Relaxed structures: P63/mmc Ti2GaN(0001) on Pnnm OsAs2(001)

4 cells of Ti2GaN(0001) on 1 of OsAs2(001), with [1-100] along [100]; the film is strained by +4.4% and +3.5% in the plane and −2.2% along its normal. The learned potential PET-MAD placed the film on the substrate, for up to three pairs of terminations. DFT then relaxed up to 6 Å on each side of the interface, with the rest of the substrate held and the rest of the film rigid, and the same atoms of each slab alone.

The interface (30 As, 8 Ga, 8 N, 15 Os and 16 Ti atoms), relaxed in r2SCAN+rVV10:
77
Lattice="5.4111 0 0 0 6.1967 0 0 0 48" pbc="T T F"
As 0.907 2.188 6.994
As 4.51 3.999 7.008
Os 0.001 0 7.155
As 3.626 0.836 8.45
As 1.788 5.362 8.445
Os 2.705 3.098 8.507
Os 5.41 0 10.032
As 0.922 2.268 10.019
As 4.488 3.93 10.022
As 3.64 0.826 11.536
Os 2.706 3.098 11.531
As 1.774 5.372 11.535
Os 0 0 13.064
As 0.923 2.269 13.064
As 4.488 3.927 13.064
As 3.629 0.829 14.578
Os 2.706 3.098 14.578
As 1.782 5.368 14.578
Os 0 0 16.091
As 0.923 2.269 16.091
As 4.488 3.927 16.091
As 3.629 0.829 17.605
Os 2.706 3.098 17.605
As 1.782 5.368 17.605
Os 0 0 19.119
As 0.923 2.269 19.119
As 4.488 3.927 19.119
As 3.629 0.829 20.632
Os 2.706 3.098 20.632
As 1.782 5.368 20.632
Os 0 0 22.146
As 0.923 2.269 22.146
As 4.488 3.927 22.146
As 3.621 0.83 23.663
Os 2.703 3.101 23.661
As 1.777 5.373 23.674
Os 5.398 0.007 25.159
As 0.914 2.271 25.16
As 4.488 3.932 25.158
Os 2.702 3.092 26.649
As 3.607 0.817 26.717
As 1.724 5.382 26.746
Os 5.346 0.027 28.198
As 4.324 4.031 28.234
As 1.089 2.289 28.29
Ti 3.184 2.566 30.121
Ti 0.504 4.091 30.245
Ti 3.343 5.643 30.205
Ti 0.558 0.963 30.376
N 2.377 0.975 31.338
N 5.021 2.545 31.348
N 2.349 4.066 31.283
N 5.026 5.609 31.439
Ti 1.458 5.588 32.446
Ti 4.112 0.992 32.453
Ti 1.462 2.532 32.456
Ti 4.12 4.06 32.454
Ga 0.534 0.971 34.573
Ga 3.239 2.52 34.573
Ga 0.534 4.069 34.573
Ga 3.239 5.618 34.573
Ti 4.14 0.968 36.677
Ti 1.434 2.517 36.677
Ti 4.14 4.066 36.677
Ti 1.434 5.616 36.677
N 2.337 0.968 37.784
N 5.043 2.517 37.784
N 2.337 4.066 37.784
N 5.043 5.615 37.784
Ti 0.536 0.966 38.892
Ti 3.241 2.515 38.892
Ti 0.536 4.064 38.892
Ti 3.241 5.613 38.892
Ga 4.156 0.963 41.015
Ga 1.45 2.512 41.015
Ga 4.156 4.061 41.015
Ga 1.45 5.611 41.015

The slab of Pnnm OsAs2(001) alone (30 As and 15 Os atoms), relaxed in r2SCAN+rVV10:
45
Lattice="5.4111 0 0 0 6.1967 0 0 0 34.56" pbc="T T F"
As 0.907 2.188 6.668
As 4.51 3.999 6.681
Os 0.001 0 6.828
As 3.626 0.836 8.123
As 1.788 5.362 8.119
Os 2.705 3.098 8.181
Os 5.41 0 9.705
As 0.922 2.268 9.693
As 4.488 3.93 9.695
As 3.64 0.826 11.209
Os 2.706 3.098 11.204
As 1.774 5.372 11.208
Os 0 0 12.737
As 0.923 2.269 12.737
As 4.488 3.927 12.737
As 3.629 0.829 14.251
Os 2.706 3.098 14.251
As 1.782 5.368 14.251
Os 0 0 15.765
As 0.923 2.269 15.765
As 4.488 3.927 15.765
As 3.629 0.829 17.278
Os 2.706 3.098 17.278
As 1.782 5.368 17.278
Os 0 0 18.792
As 0.923 2.269 18.792
As 4.488 3.927 18.792
As 3.629 0.829 20.306
Os 2.706 3.098 20.306
As 1.782 5.368 20.306
Os 0 0 21.819
As 0.923 2.269 21.819
As 4.488 3.927 21.819
As 3.628 0.83 23.332
Os 2.706 3.098 23.341
As 1.783 5.367 23.332
Os 0 0 24.826
As 0.923 2.27 24.849
As 4.489 3.926 24.849
As 3.654 0.834 26.394
Os 2.706 3.097 26.357
As 1.757 5.36 26.393
Os 0 6.196 27.756
As 0.898 2.216 27.86
As 4.514 3.979 27.861

The strained slab of P63/mmc Ti2GaN(0001) alone (8 Ga, 8 N and 16 Ti atoms), relaxed in r2SCAN+rVV10:
32
Lattice="5.4111 0 0 0 6.1967 0 0 0 24" pbc="T T F"
Ti 0.456 1.018 6.613
Ti 3.161 2.567 6.613
Ti 0.456 4.117 6.613
Ti 3.161 5.666 6.613
N 2.258 1.019 7.686
N 4.963 2.568 7.686
N 2.258 4.117 7.686
N 4.963 5.667 7.686
Ti 4.061 1.019 8.799
Ti 1.355 2.569 8.799
Ti 4.061 4.118 8.799
Ti 1.355 5.667 8.799
Ga 0.455 1.021 10.921
Ga 3.16 2.571 10.921
Ga 0.455 4.12 10.921
Ga 3.16 5.669 10.921
Ti 4.06 1.019 13.025
Ti 1.355 2.568 13.025
Ti 4.06 4.117 13.025
Ti 1.355 5.667 13.025
N 2.258 1.019 14.132
N 4.963 2.568 14.132
N 2.258 4.117 14.132
N 4.963 5.666 14.132
Ti 0.456 1.017 15.24
Ti 3.162 2.566 15.24
Ti 0.456 4.115 15.24
Ti 3.162 5.664 15.24
Ga 4.077 1.014 17.363
Ga 1.371 2.563 17.363
Ga 4.077 4.112 17.363
Ga 1.371 5.662 17.363
